Relaxed surfaces of NiW5P20Si10 (Cmc21)

Miller indices refer to the conventional cell with roughly a = 17.2 Å, b = 6.0 Å, c = 25.3 Å. A slab's termination, or an adsorbate's site, needn't be the most stable one. Unless it was free, the lattice is the bulk crystal's, which may come from another functional.

A (310) slab (10 Ni, 200 P, 100 Si and 50 W atoms), relaxed in r2SCAN+rVV10:
360
Lattice="12.419 0 0 0 25.2916 0 0 0 34.8983" pbc="T T F"
P 6.361 1.971 7.185
P 6.563 11.276 7.326
Si 10.679 9.954 7.43
P 9.357 17.266 7.398
Si 10.582 2.839 7.453
Si 6.532 15.335 7.619
P 6.259 19.927 7.55
P 10.334 21.695 7.592
P 8.874 15.076 7.801
P 8.582 23.057 7.91
W 10.595 19.186 8.011
P 2.913 11.092 8.118
P 2.837 1.729 8.151
Si 8.214 2.646 8.17
P 8.272 7.924 8.212
P 4.968 8.092 8.216
Si 8.333 10.201 8.162
Si 6.623 21.957 8.153
Si 2.945 22.442 8.154
P 8.219 4.907 8.287
P 10.416 4.895 8.282
P 10.426 7.917 8.325
P 6.364 17.329 8.371
P 2.908 17.653 8.47
Si 4.982 10.331 8.575
Ni 2.986 13.24 8.676
W 8.188 18.889 8.743
Si 4.897 2.402 8.78
P 4.998 23.396 8.77
P 4.947 14.157 8.853
Si 3.135 15.518 8.928
P 2.962 20.378 8.899
P 11.986 1.779 9.038
Si 11.844 15.272 8.98
P 4.852 4.689 9.133
W 6.514 6.475 9.092
P 11.9 11.046 9.077
Si 11.763 22.472 9.249
W 3.529 6.581 9.316
W 4.813 18.895 9.297
P 11.898 17.572 9.405
Si 1.528 2.861 9.518
P 1.399 23.558 9.52
Ni 1.487 0.46 9.603
P 1.484 5.11 9.644
W 11.797 6.388 9.621
Si 1.513 10.124 9.597
P 12.036 20.298 9.601
P 1.439 7.831 9.741
P 1.418 14.336 9.738
P 8.636 1.56 10.085
Si 8.729 15.195 10.106
W 1.476 18.888 10.072
P 8.635 11.093 10.182
Si 8.66 22.693 10.155
W 8.933 6.333 10.346
P 8.601 17.395 10.539
P 8.582 20.481 10.504
Si 10.596 2.445 10.657
Si 10.607 10.226 10.686
P 10.671 14.296 10.71
P 10.576 23.711 10.693
P 5.306 1.563 10.845
P 5.272 10.937 10.761
P 10.613 4.703 10.922
Si 5.268 15.153 10.904
W 10.429 18.948 10.895
Si 5.265 22.647 10.88
P 10.568 7.991 10.963
P 5.272 20.402 11.128
P 5.266 17.422 11.151
W 4.976 6.156 11.3
P 7.047 7.673 11.32
Si 7.196 2.585 11.435
P 7.187 4.879 11.42
Si 7.154 9.963 11.406
P 7.214 14.177 11.44
P 1.82 1.685 11.473
P 7.153 23.685 11.484
Si 1.853 22.66 11.628
P 1.875 11.042 11.658
W 7.155 18.944 11.721
W 1.927 6.309 11.812
Si 1.941 15.155 11.772
P 1.914 17.415 11.921
P 1.924 20.412 11.898
Si 3.786 2.449 12.227
Si 3.803 10.048 12.199
P 3.778 23.663 12.219
P 3.857 14.159 12.336
W 3.801 18.911 12.418
P 3.63 4.674 12.526
P 3.71 7.807 12.463
W 11.033 6.338 12.624
Si 11.032 15.389 12.634
Si 11.017 22.644 12.617
P 10.977 1.581 12.672
P 11.039 10.999 12.713
Ni 11.035 13.135 12.652
P 10.998 17.576 12.783
P 10.988 20.395 12.768
Si 0.506 2.577 13.093
P 0.506 23.653 13.136
P 0.511 4.858 13.177
P 0.54 7.744 13.206
Si 0.565 10 13.151
P 0.475 14.258 13.208
W 0.516 18.953 13.247
P 7.7 1.666 13.421
W 7.598 6.309 13.353
P 7.626 10.938 13.378
Si 7.667 15.208 13.407
Si 7.61 22.646 13.426
P 7.635 17.473 13.601
P 7.627 20.404 13.592
Ni 9.546 0.47 14.004
Si 9.57 2.773 13.968
P 9.535 4.988 14.009
P 9.522 7.71 14.023
Si 9.531 9.963 14.013
P 9.602 14.254 13.973
P 9.546 23.611 14.011
W 9.53 18.961 14.129
P 4.289 1.526 14.22
P 4.294 11.001 14.191
Si 4.263 22.633 14.188
W 4.253 6.273 14.289
Si 4.304 15.22 14.266
P 4.291 17.482 14.333
P 4.276 20.376 14.309
Si 6.184 2.583 14.78
P 6.217 4.856 14.774
P 6.189 7.717 14.768
Si 6.186 9.964 14.76
P 6.169 23.655 14.798
P 6.238 14.263 14.862
W 6.176 18.951 14.883
P 0.979 1.582 15.044
W 0.961 6.289 15.116
P 0.996 11.007 15.102
Si 0.972 15.249 15.148
Si 0.964 22.623 15.084
P 0.967 17.508 15.165
P 0.969 20.37 15.167
Si 2.886 2.575 15.615
Si 2.901 9.986 15.629
P 2.871 23.645 15.623
P 2.85 4.837 15.677
P 2.861 7.731 15.659
P 2.884 14.228 15.678
W 2.878 18.935 15.703
P 10.01 1.651 15.866
P 10.022 11.002 15.934
Si 10.037 15.221 15.944
W 10.044 6.314 15.97
P 10.034 17.481 15.995
P 10.041 20.401 16.006
Si 10.032 22.643 15.981
Si 11.96 2.591 16.434
P 11.941 4.847 16.471
P 11.955 7.741 16.476
Si 11.95 9.994 16.468
P 11.95 14.227 16.52
W 11.928 18.938 16.522
P 11.956 23.653 16.481
W 6.71 6.31 16.691
P 6.679 10.942 16.734
Si 6.681 22.616 16.725
P 6.631 1.613 16.757
Ni 6.686 13.1 16.756
Si 6.696 15.386 16.762
P 6.672 17.591 16.82
P 6.676 20.368 16.812
Si 8.568 2.592 17.294
P 8.589 4.85 17.278
P 8.594 7.742 17.297
Si 8.615 9.983 17.333
P 8.556 14.26 17.319
W 8.617 18.95 17.335
P 8.566 23.656 17.329
P 3.386 1.614 17.579
W 3.325 6.305 17.563
P 3.376 11.01 17.569
Si 3.374 15.238 17.605
P 3.354 17.496 17.62
P 3.349 20.387 17.601
Si 3.327 22.628 17.565
Ni 5.256 0.454 18.142
Si 5.246 2.741 18.137
P 5.27 4.945 18.078
P 5.266 7.723 18.086
P 5.311 14.258 18.141
Si 5.261 9.97 18.173
W 5.232 18.956 18.207
P 5.263 23.588 18.164
P 12.411 1.581 18.378
W 0.015 6.292 18.376
P 12.405 11.007 18.417
P 0.001 17.493 18.427
P 12.406 20.387 18.422
Si 12.411 22.64 18.43
Si 12.402 15.237 18.464
P 1.908 4.835 18.903
P 1.901 7.755 18.892
Si 1.91 9.997 18.917
W 1.898 18.959 18.929
Si 1.905 2.575 18.954
P 1.932 14.297 19.032
P 1.92 23.647 18.964
P 9.058 1.582 19.22
W 9.064 6.289 19.195
P 9.092 17.483 19.221
P 9.082 20.377 19.24
P 9.071 10.999 19.275
Si 9.056 15.221 19.283
Si 9.042 22.632 19.27
P 10.975 4.862 19.734
P 10.973 7.724 19.731
Si 10.97 2.603 19.75
Si 10.979 9.977 19.814
W 10.981 18.935 19.782
P 10.947 23.653 19.796
P 10.963 14.228 19.855
P 5.704 1.617 20.036
W 5.766 6.305 20.016
P 5.773 11.009 20.101
Si 5.758 15.229 20.118
P 5.725 17.502 20.124
P 5.753 20.362 20.13
Si 5.756 22.61 20.138
Si 7.638 2.574 20.632
P 7.651 4.836 20.565
P 7.666 7.731 20.589
W 7.689 18.919 20.609
Si 7.679 9.988 20.71
P 7.653 14.172 20.678
P 7.648 23.647 20.707
W 2.413 6.315 20.77
P 2.34 1.608 20.926
P 2.396 10.966 20.887
Ni 2.396 13.116 20.894
Si 2.372 15.419 20.931
P 2.407 17.634 20.889
P 2.421 20.356 20.875
Si 2.411 22.609 20.885
P 4.307 4.828 21.297
P 4.315 7.758 21.306
Si 4.275 2.562 21.492
Si 4.332 10 21.472
P 4.242 14.311 21.477
W 4.344 18.954 21.545
P 4.316 23.584 21.52
P 11.467 1.612 21.691
W 11.427 6.308 21.651
P 11.431 17.503 21.721
P 11.402 20.39 21.693
Si 11.377 22.645 21.747
P 11.436 11.007 21.762
Si 11.436 15.223 21.805
P 0.944 4.931 22.115
P 0.954 7.749 22.13
Ni 0.907 0.489 22.246
P 0.965 14.226 22.226
P 0.904 23.645 22.186
Si 0.91 2.743 22.264
Si 0.925 9.998 22.281
W 0.909 18.984 22.274
P 8.312 17.319 22.373
P 8.232 20.453 22.435
W 8.141 6.266 22.481
P 8.085 1.513 22.563
P 8.164 11.018 22.679
Si 8.156 15.095 22.671
Si 8.14 22.694 22.699
P 10.028 4.77 22.977
P 10.019 7.766 23.001
Si 10.001 2.509 23.126
W 10.015 18.955 23.087
W 4.787 6.298 23.178
P 10.067 23.688 23.24
Si 10.089 10.014 23.271
P 4.789 11.039 23.414
P 10.122 14.331 23.425
P 4.728 1.531 23.458
Si 4.746 15.231 23.464
P 4.755 17.525 23.479
Si 4.788 22.609 23.492
W 6.967 18.802 23.599
P 4.895 20.319 23.578
P 6.676 4.776 23.747
P 6.67 7.756 23.771
P 1.374 20.637 23.936
Si 6.674 2.507 23.995
W 1.513 6.302 24.003
Si 6.677 10.001 24.018
P 1.329 17.349 23.976
P 6.636 14.208 24.054
P 6.671 23.583 24.137
P 1.271 1.65 24.188
P 1.366 11.065 24.206
Si 1.346 15.091 24.241
Si 1.335 22.872 24.213
P 3.341 4.749 24.359
P 3.36 7.835 24.395
W 3.009 18.979 24.553
Si 3.282 10.047 24.743
P 3.307 23.739 24.716
Si 3.213 2.549 24.792
W 10.466 6.242 24.826
P 3.307 14.206 24.813
P 10.524 1.69 25.16
P 10.503 20.476 25.157
P 12.325 7.652 25.297
Ni 10.455 13.105 25.295
P 10.458 17.755 25.254
W 0.145 19.034 25.278
Si 10.429 22.77 25.301
P 10.543 10.912 25.378
Si 10.414 15.506 25.38
P 0.044 4.927 25.493
W 7.129 6.25 25.601
Si 0.179 9.826 25.65
W 8.413 19.227 25.582
P 7.09 17.335 25.765
W 5.428 19.121 25.806
P 0.042 23.692 25.821
Si 0.098 2.626 25.918
P 12.375 14.424 25.86
P 6.995 1.511 26.046
Si 8.807 2.873 25.971
P 8.98 7.732 25.999
P 6.944 10.75 26.128
Si 7.045 15.048 26.119
Ni 8.956 0.594 26.223
W 3.754 6.243 26.155
Si 6.96 22.976 26.323
P 9.035 5.007 26.428
P 5.578 4.683 26.527
P 1.527 17.541 26.616
P 3.723 17.553 26.611
P 1.516 20.563 26.573
Si 5.319 9.311 26.746
Si 8.998 9.796 26.744
P 9.105 14.375 26.747
Si 3.728 15.292 26.728
P 3.67 20.569 26.686
P 6.974 20.738 26.683
Si 3.609 22.847 26.736
P 9.029 23.738 26.78
W 1.348 6.54 26.887
P 3.36 10.411 26.989
P 3.068 2.43 27.097
Si 5.411 2.69 27.279
P 5.683 7.281 27.348
P 1.608 9.049 27.306
Si 1.36 15.484 27.445
P 2.585 4.621 27.5
Si 1.263 22.6 27.468
P 5.379 23.922 27.573
P 5.581 14.617 27.713

A (512) slab (8 Ni, 160 P, 80 Si and 40 W atoms), relaxed in r2SCAN+rVV10 with the first 113 atoms held:
288
Lattice="17.2218 0 0 -6.889 25.9857 0 0 0 26.3502" pbc="T T F"
P -5.174 21.032 11.02
P -0.005 17.524 11.218
P 3.435 17.526 11.21
P -3.486 17.572 11.199
P 10.372 17.554 11.193
W 0.005 9.332 11.327
W 13.775 9.335 11.313
W 3.422 9.356 11.31
W 6.917 9.361 11.31
P 6.886 17.556 11.265
Si 1.718 5.511 11.446
Si 8.604 5.512 11.441
Si 12.064 5.524 11.438
Si 15.509 5.524 11.439
W 10.335 9.346 11.351
Si 5.169 5.668 11.476
P -5.168 23.714 11.649
P 5.154 23.72 11.641
P 8.602 23.734 11.643
P -1.719 23.729 11.664
P 1.724 23.715 11.663
P -1.726 7.716 11.959
P 1.728 7.71 11.96
P 8.614 7.711 11.954
P 12.055 7.715 11.965
P 5.173 7.813 11.98
Si -5.147 25.902 12.152
Si -1.723 25.906 12.196
Si 1.717 25.906 12.169
Si 5.161 25.907 12.168
Si 8.584 25.916 12.153
W -3.424 22.113 12.308
W -0.007 22.099 12.283
W 3.445 22.096 12.297
W 6.885 22.123 12.267
W 10.303 22.118 12.311
P -3.44 13.914 12.409
P -0.004 13.917 12.394
P 3.448 13.919 12.395
P 6.888 13.872 12.391
P 10.341 13.917 12.402
P -1.725 10.5 12.603
P 1.717 10.513 12.609
P 5.167 10.493 12.616
P 8.618 10.509 12.63
P 12.066 10.495 12.626
Ni 6.891 15.97 12.885
P 5.167 4.128 13.111
P 8.619 4.076 13.146
P 12.058 4.078 13.138
Si -1.719 12.687 13.13
Si 1.722 12.698 13.106
Si 5.145 12.675 13.143
Si 8.636 12.688 13.149
Si 12.059 12.686 13.131
P 1.682 4.094 13.174
P 15.54 4.112 13.177
P -0.001 0.651 13.359
P 3.439 0.694 13.377
P 6.892 0.692 13.377
P 10.327 0.696 13.363
P 13.768 0.696 13.37
Si 3.449 18.048 13.377
Si 10.335 18.049 13.372
Si -3.455 18.058 13.384
Si -0.01 18.057 13.385
Si 6.885 18.203 13.415
Ni -0.003 2.748 13.856
P 3.44 20.245 13.901
P 10.326 20.246 13.895
P -3.442 20.251 13.899
P -0.001 20.253 13.893
P 6.881 20.348 13.923
P -1.731 16.841 14.113
P 12.051 16.839 14.121
P 5.206 16.869 14.097
P 8.569 16.887 14.102
W 12.061 8.647 14.23
W -1.744 8.671 14.214
W 1.75 8.676 14.214
W 8.608 8.651 14.216
P 1.72 16.871 14.168
Si 3.438 4.827 14.345
Si 6.898 4.839 14.341
Si 10.343 4.839 14.342
Si 13.774 4.826 14.349
W 5.168 8.661 14.255
Si 0.003 4.983 14.379
P -0.012 23.036 14.544
P 3.436 23.049 14.547
P -3.443 23.03 14.567
P 6.887 23.029 14.552
P 10.337 23.044 14.567
P 3.447 7.026 14.857
P 6.889 7.03 14.869
P 10.329 7.032 14.862
P 13.783 7.025 14.863
P 0.006 7.128 14.883
Si -3.449 25.221 15.072
Si -0.006 25.222 15.071
Si 3.418 25.231 15.056
Si 6.909 25.217 15.055
Si 10.332 25.221 15.099
W -5.173 21.415 15.187
W -1.721 21.411 15.2
W 1.719 21.438 15.171
W 5.137 21.433 15.214
W 8.632 21.429 15.212
P -1.718 13.234 15.298
P 1.722 13.187 15.295
P 5.175 13.232 15.305
P 8.615 13.229 15.312
P 12.051 13.232 15.297
P 4.141 1.639 7.245
P 6.184 1.619 7.229
P 8.348 5.498 7.185
P 10.317 25.835 7.298
P 13.093 2.063 7.438
P 11.047 2.315 7.732
P 3.441 21.862 7.932
P -3.445 21.771 7.974
P 0.006 21.815 8.02
P 6.861 21.799 7.968
P 10.331 21.822 8.005
Si 10.336 19.671 8.123
Ni 9.858 4.064 8.162
Si 4.071 5.942 8.215
P -1.711 18.264 8.18
P 1.74 18.299 8.198
P 5.139 18.292 8.178
P 8.61 18.282 8.151
Si -3.457 19.645 8.213
Si 0.002 19.693 8.207
Si 3.449 19.742 8.216
Si 14.187 5.998 8.345
P 12.039 18.232 8.26
Si 6.879 19.684 8.274
Si 6.57 5.991 8.546
Si 9.762 6.338 8.602
P -3.435 24.406 8.789
P -0.01 24.403 8.823
P 6.876 24.42 8.803
P 3.46 24.475 8.773
P 3.661 8.092 8.892
P -0.044 8.533 8.9
Si -0.832 6.483 9.045
P 10.317 8.471 8.98
W 8.325 9.947 9.027
W 12.335 9.917 8.992
W -2.051 9.988 8.951
P -1.673 14.328 9.036
P 5.156 14.499 9.031
P 10.316 24.461 8.974
P 13.802 8.104 9.057
P 6.813 8.186 9.052
W 2.096 9.807 9.09
W 5.204 9.935 9.066
P 1.689 14.43 9.077
P 8.642 14.472 9.083
Si 3.485 0.609 9.21
Si 6.825 0.609 9.205
Si 13.658 0.663 9.185
P 12.015 14.548 9.178
Si -0.017 0.646 9.337
Si 10.397 0.694 9.267
W -5.15 22.82 9.399
W -1.733 22.831 9.442
W 8.574 22.797 9.425
W 1.746 22.871 9.422
W 5.152 22.865 9.407
P 0.037 11.2 9.678
P 10.339 11.253 9.721
P 3.524 11.475 9.799
P 6.833 11.511 9.838
P 13.742 11.515 9.941
Ni 12.038 16.677 9.873
Si 0.028 13.468 10.145
Si 3.441 13.723 10.149
Si 6.886 13.755 10.131
P 13.802 4.736 10.238
P 0.012 4.777 10.178
P 3.532 4.829 10.197
P 10.317 4.834 10.151
Si 10.302 13.527 10.166
Si -3.424 13.752 10.185
P 6.834 4.704 10.339
P 1.769 1.429 10.422
P 8.578 1.393 10.384
P 15.413 1.416 10.413
Si -1.719 18.719 10.437
Si 5.156 18.728 10.436
Si 8.615 18.708 10.409
P 5.162 1.321 10.498
Si 1.715 18.735 10.456
Si 12.046 18.871 10.512
P 12.058 1.402 10.563
Ni 5.116 3.414 10.999
P -1.725 20.925 10.978
P 5.159 20.944 10.958
P 8.602 20.918 10.991
P 1.728 20.951 10.965
P 3.459 9.837 15.55
P 6.895 9.821 15.548
P 13.776 9.817 15.485
P 0.003 9.894 15.454
P 10.317 9.872 15.476
Ni 1.764 15.298 15.76
P 0.005 3.266 15.973
Si 13.784 11.96 16.018
P 3.452 3.331 16.119
P 10.364 3.522 16.08
Si 3.475 12.03 16.113
Si 6.893 12.035 16.071
Si 10.335 12.048 16.108
Si -0.015 12.058 16.111
P 6.965 3.383 16.157
P 13.666 3.489 16.227
P 8.602 0.048 16.318
Si 5.217 17.037 16.334
Si -1.695 17.136 16.327
P 5.159 25.919 16.318
P -5.166 25.958 16.271
Si 8.586 17.003 16.36
Si 12.06 17.302 16.36
Si 1.703 17.537 16.434
P 8.645 25.94 16.358
P -1.77 25.536 16.528
Ni 11.951 2.091 16.569
Ni -3.409 14.131 16.636
P 8.517 19.285 16.63
P 5.314 19.296 16.702
P -1.714 19.412 16.733
Si 5.194 4.506 16.8
P -5.093 19.569 16.847
W 10.296 8.005 17.048
P 1.632 19.737 16.96
Si 1.645 4.234 17.078
Si 15.588 4.205 17.103
W 6.913 7.929 17.104
W 3.455 7.961 17.099
W 13.792 7.993 17.068
W -0.019 8.102 17.077
P 0.117 16.183 17.182
P 3.337 16.262 17.205
P -3.447 16.256 17.334
Si 8.697 4.161 17.422
Si 11.957 4.374 17.446
W 6.964 20.949 17.411
W -0.364 21.208 17.411
P -5.285 22.36 17.419
P 1.633 6.386 17.531
P 6.882 16.207 17.464
P 10.366 16.415 17.459
W 10.058 20.744 17.518
W 3.783 20.844 17.462
W -3.187 21.127 17.488
P 1.813 22.379 17.548
P 5.241 22.646 17.529
P 8.705 22.64 17.545
Si 2.627 24.422 17.522
P -1.648 6.369 17.56
Si -2.784 23.708 17.689
P 5.168 6.378 17.826
P 8.627 6.381 17.754
P 12.037 6.599 17.968
P 12.049 9.32 18.014
Si -5.24 24.527 17.998
Si 1.726 11.047 18.345
Si 5.185 11.065 18.295
Si 8.616 11.142 18.312
P 0.029 12.473 18.346
P 6.868 12.514 18.319
P 10.344 12.513 18.348
P 13.778 12.55 18.259
Si 9.211 24.746 18.287
Si 4.843 24.76 18.291
Si -1.752 11.15 18.364
P 3.448 12.444 18.364
P 5.186 8.942 18.541
P -1.756 8.992 18.547
P 8.616 9.017 18.53
P 1.734 8.914 18.552
P 11.401 2.636 18.819
P 9.33 2.78 19.131
Si 12.078 11.23 19.061
P -1.74 22.334 19.078
P -1.12 4.922 19.215
P 1.149 4.941 19.202

A (221) slab (8 Ni, 160 P, 80 Si and 40 W atoms), relaxed in r2SCAN+rVV10 with the first 111 atoms held:
288
Lattice="9.1133 0 0 1.9526 50.8962 0 0 0 25.7285" pbc="T T F"
P 4.568 20.547 10.837
P 6.501 23.847 10.816
Si 7.157 40.853 10.833
W 9.094 44.575 10.84
P 7.81 11.115 10.903
P 0.666 14.402 10.856
W 1.313 31.847 10.921
P 1.924 1.686 10.959
P 3.909 4.931 10.981
Si 3.284 35.524 10.979
Si 4.555 22.782 11.082
P 7.157 43.094 11.069
P 3.92 7.772 11.294
Si 6.514 28.079 11.279
Si 7.816 15.333 11.377
P 7.146 45.933 11.389
P 9.107 49.233 11.384
W 1.972 6.326 11.53
Si 3.908 10.007 11.539
W 9.753 19.064 11.451
P 4.563 27.026 11.545
P 6.505 30.317 11.539
P 10.415 36.453 11.466
P 3.21 39.801 11.471
P 7.813 17.576 11.638
Si 7.158 48.168 11.642
Ni 10.416 38.596 11.702
P 6.498 33.158 11.846
Si 7.162 2.556 11.854
P 7.799 20.437 11.948
P 9.764 23.677 11.933
P 1.959 10.99 12.026
P 3.908 14.249 12.025
Si 10.414 40.877 11.963
W 3.281 44.449 11.977
P 5.205 1.516 12.102
P 7.165 4.801 12.094
W 4.55 31.695 12.065
Si 6.511 35.393 12.099
Si 7.782 22.663 12.204
Ni 9.763 25.819 12.175
P 10.412 43.066 12.211
P 7.149 7.661 12.411
Si 9.765 28.101 12.423
Si 1.952 15.208 12.496
W 3.897 18.918 12.537
P 10.415 45.804 12.509
P 3.256 49.108 12.507
W 5.216 6.184 12.631
Si 7.141 9.89 12.643
P 4.565 36.373 12.593
P 6.502 39.635 12.582
P 7.856 26.944 12.665
P 9.767 30.292 12.663
Si 10.423 48.038 12.734
P 1.948 17.451 12.756
Si 1.298 2.431 12.972
P 9.764 33.028 12.974
P 5.2 10.863 13.148
P 1.964 20.311 13.077
P 3.914 23.596 13.062
Si 4.552 40.603 13.073
W 6.516 44.304 13.102
P 1.301 4.676 13.212
P 7.189 14.162 13.178
W 7.785 31.589 13.195
Si 9.756 35.257 13.246
P 8.447 1.409 13.276
Si 1.972 22.536 13.341
P 4.561 42.844 13.313
P 1.314 7.536 13.539
Si 3.909 27.829 13.519
Si 5.205 15.092 13.634
W 7.141 18.815 13.641
P 4.568 45.683 13.639
P 6.501 48.983 13.617
W 8.473 6.087 13.722
P 7.81 36.251 13.704
P 9.779 39.538 13.657
Si 1.331 9.763 13.78
P 1.924 26.822 13.76
P 3.909 30.067 13.782
P 5.204 17.333 13.87
Si 4.555 47.918 13.884
Si 4.561 2.319 14.08
P 3.92 32.908 14.096
P 5.193 20.173 14.19
P 7.154 23.473 14.185
Si 7.816 40.469 14.179
P 2.611 1.266 14.346
P 4.553 4.557 14.34
P 8.462 10.693 14.267
P 1.257 14.04 14.273
W 1.972 31.462 14.332
Si 3.908 35.143 14.34
W 9.753 44.2 14.252
Si 5.205 22.408 14.443
P 7.813 42.712 14.439
Ni 8.463 12.835 14.503
P 4.546 7.398 14.647
Si 7.162 27.692 14.655
P 7.799 45.573 14.749
P 9.764 48.813 14.734
Si 8.461 15.116 14.764
W 1.329 18.688 14.778
P 1.959 36.126 14.827
P 3.908 39.384 14.826
W 2.597 5.935 14.867
Si 4.558 9.633 14.9
P 5.205 26.652 14.903
P 7.165 29.937 14.895
P 2.956 32.921 6.525
P 3.62 8.131 6.998
P 2.389 20.219 7.157
P 5.999 21.826 7.374
P 3.269 5.311 7.454
P 8.298 10.333 7.467
P 9.137 14.68 7.472
P 1.142 2.064 7.555
P 9.771 35.008 7.593
P 8.558 49.372 7.618
P 2.559 40.378 7.712
P 6.706 43.459 7.705
Si 2.943 3.208 7.914
Si 2.785 34.607 7.936
P 3.655 27.549 7.955
W 10.234 32.524 8.033
P 6.554 46.235 7.996
Si 7.346 41.417 8.137
P 9.125 23.912 8.16
P 5.619 30.796 8.248
W 8.618 44.907 8.19
P 7.384 18.102 8.26
W 9.494 19.491 8.317
Si 3.894 21.525 8.263
Si 2.891 9.617 8.45
P 1.016 11.14 8.378
Si 7.606 15.904 8.384
Si 5.442 28.656 8.358
W 2.076 7.116 8.53
P 3.233 14.469 8.526
P 4.593 1.877 8.618
P 5.755 33.433 8.595
Si 9.712 40.909 8.569
Si 6.999 48.281 8.584
P 6.534 5.291 8.653
P 7.397 20.746 8.782
P 2.77 49.382 8.798
Si 7.305 22.964 8.915
W 3.557 32.21 8.869
P 3.744 36.453 8.933
Si 6.349 3.183 9.023
Ni 1.139 13.285 8.992
Si 1.398 15.59 8.952
P 9.864 43.091 8.971
P 5.888 40.018 9.125
W 2.363 44.78 9.065
P 6.463 7.955 9.168
Si 6.718 10.181 9.167
P 7.099 27.364 9.175
Si 9.046 28.42 9.248
P 9.143 30.632 9.153
Si 5.696 35.465 9.207
Ni 0.779 0.649 9.315
W 4.472 6.58 9.314
P 3.381 23.541 9.264
P 9.898 46.502 9.311
Si 9.816 48.767 9.306
W 3.093 19.384 9.398
Si 0.703 3.026 9.522
P 4.478 10.931 9.513
P 1.309 17.759 9.537
Si 3.769 40.9 9.501
P 0.722 5.282 9.731
P 6.466 14.558 9.724
P 7.91 1.831 9.827
Si 1.222 23.108 9.791
Si 9.133 35.614 9.768
W 5.842 44.656 9.752
W 7.134 31.903 9.868
P 8.981 33.427 9.876
P 1.277 20.842 10.002
Si 3.271 28.143 10.029
P 3.937 43.141 9.99
Si 4.427 15.388 10.171
P 5.896 49.358 10.206
P 0.624 7.981 10.262
W 6.481 19.099 10.344
P 7.193 36.678 10.263
P 3.964 46.123 10.311
W 7.821 6.455 10.425
Si 0.644 10.211 10.411
P 1.265 27.124 10.436
P 3.227 30.395 10.431
P 9.12 39.842 10.428
Si 3.876 48.391 10.45
P 4.506 17.654 10.477
Si 3.931 2.656 10.669
P 3.228 33.319 10.906
P 8.499 17.282 14.826
Ni 7.822 0.052 14.952
Si 7.771 47.83 15.063
Si 7.859 2.295 15.338
P 2.642 10.736 15.309
P 8.5 20.13 15.301
P 7.207 32.799 15.289
Si 1.916 40.223 15.331
W 3.814 44.048 15.304
P 7.76 4.505 15.432
P 1.392 23.29 15.368
W 5.234 31.343 15.407
P 1.977 42.478 15.39
P 5.893 1.189 15.5
P 4.54 13.847 15.476
Si 7.226 35.081 15.565
Si 8.484 22.405 15.664
P 1.337 29.617 15.714
P 1.985 45.585 15.743
P 7.78 7.343 15.755
P 2.759 17.082 15.814
Si 2.58 14.89 15.921
W 4.613 18.594 15.87
Si 1.541 27.318 15.939
P 3.947 48.77 15.909
W 5.823 5.854 15.983
P 5.195 35.936 16.026
P 7.077 39.305 16.1
Si 7.939 9.571 16.246
P 1.273 32.784 16.251
Si 1.95 47.778 16.296
Si 1.849 1.709 16.402
P 1.81 3.994 16.405
P 8.446 26.928 16.382
W 8.641 31.048 16.385
W 7.152 43.904 16.399
Si 6.046 15.083 16.504
P 4.492 23.124 16.501
P 5.818 10.451 16.619
P 2.63 19.892 16.556
Si 4.905 40.285 16.609
P 5.205 42.518 16.639
W 0.289 5.756 16.7
P 1.885 7.442 16.707
P 7.959 14.01 16.692
Si 10.412 35.058 16.741
Si 5.393 47.302 16.725
P 8.888 1.007 16.797
W 8.176 18.325 16.887
Si 4.609 27.535 16.915
Si 2.497 22.165 17.017
P 4.348 29.778 17.048
Si 8.841 40.4 16.986
Si 4.683 2.16 17.118
Si 2.02 9.618 17.133
Ni 8.684 38.138 17.106
P 5.138 45.206 17.08
P 7.16 48.59 17.148
P 5.978 17.096 17.225
P 1.603 39.057 17.218
W 10.515 43.83 17.201
Si 6.178 21.961 17.314
P 8.421 35.908 17.255
Ni 7.417 25.432 17.448
W 2.296 30.975 17.362
Si 4.031 34.55 17.356
W 3.072 5.601 17.535
P 6.135 19.798 17.476
P 4.38 32.418 17.457
Si 4.375 9.046 17.62
P 2.735 26.548 17.571
Si 7.976 28.865 17.554
P 5.105 4.228 17.686
W 1.529 17.995 17.661
P 7.951 23.183 17.706
P 8.636 42.446 17.731
Si 8.938 15.908 17.758
Si 8.839 47.259 17.83
P 9.174 10.112 18.017
P 8.602 45.121 17.976
P 3.107 1.096 18.093
P 5 7.01 18.082
P 1.955 15.514 18.092
P 6.486 27.19 18.267
P 3.274 40.036 18.258
P 10.634 48.276 18.381
P 2.525 35.53 18.502
P 9.494 30.157 18.596
P 8.84 17.61 19.201
